Relaxed point defects in Zr5N6 (C2/m)

Each is one defect in a periodic cell, named by the atoms that it adds and removes. Nearby atoms may have rearranged, and its site needn't be the most stable one. Unless it was free, the lattice is the bulk crystal's, which may come from another functional.

One interstitial N atom (N37Zr30), relaxed in r2SCAN with the lattice free:
67
Lattice="0 9.6663 0 6.5604 -4.8331 5.2392 3.7336 0 -10.5321" pbc="T T T"
N 4.606 1.678 -9.278
N 4.773 4.824 -9.268
N 4.606 7.971 -9.278
Zr 2.809 1.627 -7.921
Zr 5.616 3.217 -7.907
Zr 5.616 6.432 -7.907
Zr 2.809 8.022 -7.921
N 3.692 -0.009 -6.56
N 6.449 4.824 -6.575
N 6.598 -1.701 -6.542
N 6.598 1.684 -6.542
N 3.794 3.136 -6.532
N 3.794 6.513 -6.532
Zr 4.722 -1.564 -5.299
Zr 10.268 -1.555 -5.278
Zr 1.951 -0.009 -5.334
Zr 7.493 -0.009 -5.258
Zr 4.722 1.546 -5.299
Zr 10.268 1.537 -5.278
Zr 1.893 3.275 -5.279
Zr 7.485 3.282 -5.275
Zr 4.695 4.824 -5.252
Zr 10.283 4.824 -5.27
Zr 1.893 6.374 -5.279
Zr 7.485 6.367 -5.275
N 8.372 -1.692 -4.006
N 5.709 -0.009 -3.977
N 2.774 1.718 -4.018
N 8.372 1.675 -4.006
N 5.559 3.132 -4.01
N 2.895 4.824 -4.015
N 8.525 4.824 -4.005
N 5.559 6.517 -4.01
N 2.774 7.931 -4.018
Zr 6.549 -1.634 -2.651
Zr 6.549 1.617 -2.651
Zr 3.75 3.191 -2.644
Zr 3.75 6.458 -2.644
N 7.582 -3.119 -1.314
N 4.734 -1.715 -1.255
N 1.727 -0.009 -1.286
N 7.385 -0.009 -1.27
N 4.734 1.697 -1.255
N 1.908 3.124 -1.291
N 7.582 3.102 -1.314
N 4.546 4.824 -1.286
N 1.908 6.525 -1.291
Zr 2.787 -1.559 -0.036
Zr 5.605 -0.009 -0.02
Zr 2.787 1.541 -0.036
Zr 5.592 3.304 0.03
Zr 2.759 4.824 -0.044
Zr 5.592 6.345 0.03
N 6.92 4.824 1.055
N 6.483 -1.715 1.239
N 6.483 1.698 1.239
N 3.615 3.081 1.224
N 3.615 6.568 1.224
N 3.848 -0.009 1.268
N 5.799 4.824 1.8
Zr 7.43 -3.25 2.593
Zr 4.646 -1.607 2.635
Zr 4.646 1.59 2.635
Zr 7.43 3.232 2.593
N 5.659 -3.094 4.031
N 5.514 -0.009 3.956
N 5.659 3.077 4.031
